Relaxed point defects in V2GaC (P63/mmc)

Each is one defect in a periodic cell, named by the atoms that it adds and removes. Nearby atoms may have rearranged, and its site needn't be the most stable one. Unless it was free, the lattice is the bulk crystal's, which may come from another functional.

One interstitial Ga atom (C18Ga19V36), relaxed in r2SCAN with the lattice free:
73
Lattice="4.4142 7.6456 0 4.4142 -7.6456 0 0 0 -12.7752" pbc="T T T"
C 2.946 -5.081 -12.771
C 7.355 -2.536 -12.771
C 2.946 0.01 -12.771
C 4.416 2.561 -12.749
V 4.433 -4.2 -11.749
V 2.966 -1.719 -11.749
V 5.848 -1.689 -11.749
V 4.43 0.845 -11.67
V 1.467 0.861 -11.658
V 7.363 0.858 -11.658
V 2.922 3.407 -11.67
V 5.895 3.432 -11.67
V 4.418 5.965 -11.658
Ga 4.416 -7.633 -9.567
Ga 4.988 -5.385 -9.567
Ga 3.099 -3.642 -9.567
Ga 6.032 -3.123 -9.567
Ga 1.662 -1.607 -9.567
Ga 4.116 -0.842 -9.567
Ga 6.597 -0.615 -9.567
Ga 3.098 1.657 -9.567
Ga 5.858 1.872 -9.567
Ga 4.292 4.155 -9.567
V 4.43 0.845 -7.464
V 1.467 0.861 -7.476
V 7.363 0.858 -7.476
V 2.922 3.407 -7.464
V 5.895 3.432 -7.464
V 4.418 5.965 -7.476
V 4.433 -4.2 -7.386
V 2.966 -1.719 -7.386
V 5.848 -1.689 -7.386
C 4.416 -7.633 -6.359
C 2.946 -5.081 -6.364
C 7.355 -2.536 -6.364
C 2.946 0.01 -6.364
C 4.416 2.561 -6.386
C 4.416 -2.536 -6.281
C 5.896 0.024 -6.343
C 1.478 2.548 -6.343
C 5.873 5.112 -6.343
V 4.415 -5.944 -5.271
V 1.465 -0.831 -5.271
V 7.368 -0.832 -5.271
V 2.954 1.707 -5.282
V 5.886 1.722 -5.282
V 4.407 4.255 -5.282
V 2.926 -3.393 -5.238
V 5.903 -3.397 -5.238
V 4.418 -0.817 -5.238
Ga 4.415 -4.256 -3.18
Ga 2.927 -1.675 -3.18
Ga 5.906 -1.677 -3.18
Ga 1.477 0.862 -3.18
Ga 4.423 0.887 -3.18
Ga 7.357 0.866 -3.18
Ga 2.962 3.392 -3.18
Ga 5.862 3.405 -3.18
Ga 4.413 5.956 -3.18
V 4.415 -5.944 -1.089
V 2.926 -3.393 -1.121
V 5.903 -3.397 -1.121
V 1.465 -0.831 -1.089
V 4.418 -0.817 -1.121
V 7.368 -0.832 -1.089
V 2.954 1.707 -1.078
V 5.886 1.722 -1.078
V 4.407 4.255 -1.078
C 4.416 -2.536 -0.078
C 4.416 -7.633 -0.001
C 5.896 0.024 -0.016
C 1.478 2.548 -0.016
C 5.873 5.112 -0.016
